Relaxed surfaces of Ca2MnO4 (Pbam)

Miller indices refer to the conventional cell with roughly a = 5.6 Å, b = 9.4 Å, c = 3.0 Å. A slab's termination, or an adsorbate's site, needn't be the most stable one. Unless it was free, the lattice is the bulk crystal's, which may come from another functional.

A (111) slab (16 Ca, 8 Mn and 32 O atoms), relaxed in r2SCAN:
56
Lattice="6.4604 0 0 1.4877 9.7019 0 0 0 24.6248" pbc="T T F"
O 1.169 2.333 7.616
Ca 2.031 7.16 7.789
Ca 5.411 1.96 8.033
O 3.642 3.355 8.207
O 6.349 6.785 8.154
O 7.563 9.088 8.211
O 3.739 0.465 8.517
Mn 1.902 3.545 8.673
Ca 4.673 5.341 8.694
Mn 5.864 8.509 8.699
Ca 1.53 0.479 8.931
O 3.979 7.828 9.034
O 2.361 5.366 9.091
O 6.46 3.953 9.424
O 6.12 1.434 10.156
O 2.041 2.708 10.3
Ca 7.074 6.136 10.35
O 6.035 8.36 10.502
Ca 3.918 1.348 10.686
O 4.849 6.015 10.88
Mn 6.674 2.97 11.044
Mn 4.197 7.761 11.023
O 3.644 9.54 11.104
Ca 3.101 4.66 11.315
O 2.462 7.128 11.63
Ca 7.889 9.392 11.605
O 4.937 3.191 11.886
O 0.885 4.515 11.903
O 4.597 0.612 12.722
O 0.545 1.936 12.738
Ca 5.542 5.437 13.02
O 4.508 7.701 12.995
Ca 2.382 0.467 13.31
O 3.326 5.289 13.521
Mn 5.268 2.156 13.581
Mn 2.773 7.068 13.602
O 2.121 8.814 13.745
Ca 1.564 3.779 13.939
O 7.395 6.469 14.123
O 3.442 2.419 14.325
Ca 6.357 8.693 14.275
O 5.823 3.693 14.469
O 5.482 1.174 15.201
O 4.609 9.463 15.534
O 2.991 7 15.59
Ca 3.952 4.648 15.694
Mn 1.106 6.32 15.926
Ca 2.297 9.488 15.931
Mn 3.58 1.581 15.952
O 1.744 4.662 16.108
O 1.841 1.771 16.418
O 5.868 5.741 16.414
O 7.082 8.044 16.471
Ca 6.532 3.166 16.592
Ca 4.94 7.669 16.836
O 4.314 2.794 17.008

A (101) slab (16 Ca, 8 Mn and 32 O atoms), relaxed in r2SCAN:
56
Lattice="6.4604 0 0 0 9.3129 0 0 0 26.1203" pbc="T T F"
O 1.165 3.106 7.956
Ca 4.537 6.105 8.168
Ca 5.427 2.764 8.436
O 3.645 4.171 8.365
O 2.375 6.409 8.556
Mn 1.868 4.58 8.651
O 0.009 5.22 9.152
O 6.079 0.415 9.28
O 3.74 1.549 9.335
Ca 0.703 7.629 9.452
Ca 1.533 1.646 9.714
O 4.874 7.529 9.905
Mn 4.412 0.038 9.972
O 2.004 4.268 10.448
O 6.116 2.996 10.613
O 2.519 8.812 10.556
Ca 3.094 6.439 10.86
Mn 0.208 4.724 11.042
Ca 3.906 3.069 11.119
O 0.879 6.452 11.405
O 4.585 0.42 11.74
O 4.927 5.178 11.803
O 2.164 1.734 11.972
Ca 5.587 7.59 12.225
Mn 2.721 0 12.423
Ca 6.407 1.732 12.502
O 3.368 7.6 12.815
O 0.523 4.231 12.954
O 0.988 8.888 13.168
O 4.603 2.943 13.307
Ca 1.564 6.389 13.62
Mn 5.249 4.656 13.699
Ca 2.384 2.933 13.897
O 5.807 6.39 14.151
O 3.044 0.522 14.319
O 3.386 5.076 14.382
O 0.631 1.796 14.717
Ca 4.065 7.726 15.002
Mn 1.303 0.068 15.08
Ca 4.877 1.782 15.262
O 1.855 7.653 15.509
O 5.452 4.156 15.566
O 5.967 8.924 15.674
O 3.098 2.873 16.218
Mn 3.559 4.694 16.15
Ca 6.438 6.302 16.408
Ca 0.808 2.973 16.67
O 1.892 5.071 16.842
O 4.231 6.206 16.787
O 1.503 0.564 16.969
Mn 6.103 9.237 17.471
O 5.596 1.752 17.567
Ca 2.544 7.422 17.686
O 4.326 8.828 17.757
Ca 3.434 1.45 17.954
O 0.346 7.762 18.167

A (001) slab (16 Ca, 8 Mn and 32 O atoms), relaxed in r2SCAN:
56
Lattice="5.668 0 0 0 9.3129 0 0 0 27.4207" pbc="T T F"
O 2.272 3.045 7.477
O 3.396 6.268 7.477
Mn 2.834 4.656 7.96
Ca 3.268 1.589 8.979
Ca 0.553 2.875 8.96
Ca 5.115 6.438 8.96
Ca 2.4 7.724 8.979
O 4.111 4.197 9.13
O 1.557 5.115 9.13
O 1.306 0.497 9.268
O 4.362 8.816 9.268
Mn 0 0 10.505
O 4.959 1.755 10.514
O 0.709 7.558 10.514
O 2.144 2.938 10.589
O 3.524 6.375 10.589
Mn 2.834 4.656 10.799
Ca 3.29 1.667 12.13
Ca 0.451 2.933 12.137
Ca 5.217 6.38 12.137
Ca 2.378 7.645 12.13
O 1.191 0.459 12.205
O 4.027 4.204 12.156
O 1.641 5.108 12.156
O 4.477 8.854 12.205
Mn 0 0 13.612
O 4.958 1.731 13.7
O 2.124 2.925 13.72
O 3.544 6.388 13.72
O 0.71 7.581 13.7
Mn 2.834 4.656 13.808
O 4.025 4.197 15.215
O 1.643 5.115 15.215
O 1.193 0.452 15.264
Ca 3.285 1.724 15.283
Ca 0.456 2.989 15.29
Ca 5.212 6.324 15.29
Ca 2.383 7.589 15.283
O 4.475 8.861 15.264
Mn 0 0 16.621
O 4.978 1.719 16.831
O 0.69 7.594 16.831
O 2.125 2.902 16.906
Mn 2.834 4.656 16.915
O 3.543 6.411 16.906
O 4.14 4.16 18.152
O 1.528 5.153 18.152
O 1.277 0.459 18.29
O 4.391 8.854 18.29
Ca 0.434 3.068 18.44
Ca 5.234 6.245 18.44
Ca 3.387 1.782 18.459
Ca 2.281 7.531 18.459
Mn 0 0 19.46
O 5.105 1.611 19.943
O 0.563 7.702 19.943

A (011) slab (16 Ca, 8 Mn and 32 O atoms), relaxed in r2SCAN:
56
Lattice="5.668 0 0 0 9.8153 0 0 0 26.4067" pbc="T T F"
O 0.615 6.865 7.478
Ca 0.446 2.047 7.579
O 4.252 3.035 8.217
O 5.171 0.098 8.387
O 1.573 3.934 8.372
Ca 5.239 5.062 8.542
Mn 0.029 8.204 8.456
O 2.065 1.415 8.906
Ca 2.296 6.208 8.896
Mn 2.858 3.037 9.404
O 4.382 7.408 9.354
O 1.234 8.251 9.772
Ca 3.32 9.653 9.853
O 3.528 4.701 10.042
Ca 0.465 0.929 10.462
O 0.683 5.76 10.459
O 4.014 2.023 10.87
O 1.611 2.897 11.223
Mn 5.665 7.332 11.189
Ca 5.196 4.065 11.502
O 4.952 9.018 11.515
O 2.125 0.333 11.858
Ca 2.37 5.262 11.928
O 4.466 6.471 12.341
Mn 2.811 2.006 12.356
O 1.179 7.335 12.616
O 3.53 3.606 13
Ca 3.283 8.514 12.968
O 0.695 4.753 13.406
Ca 0.449 9.66 13.438
O 4.013 1.024 13.789
Mn 5.644 6.353 14.049
O 1.632 1.887 14.065
Ca 5.204 3.097 14.477
O 4.959 8.026 14.547
Ca 2.362 4.294 14.903
O 2.118 9.156 14.891
Mn 2.831 1.027 15.217
O 4.444 5.461 15.183
O 1.18 6.336 15.535
O 3.517 2.598 15.946
Ca 3.299 7.43 15.943
O 0.693 3.657 16.363
O 4.068 0.108 16.634
Ca 0.486 8.521 16.553
Mn 0.024 5.322 17.001
O 1.548 0.951 17.051
Ca 5.13 2.151 17.509
O 4.898 6.944 17.499
Mn 2.863 0.154 17.949
Ca 2.405 3.297 17.863
O 4.407 4.424 18.033
O 2.337 8.261 18.019
O 1.418 5.324 18.188
Ca 3.28 6.312 18.826
O 3.449 1.494 18.928
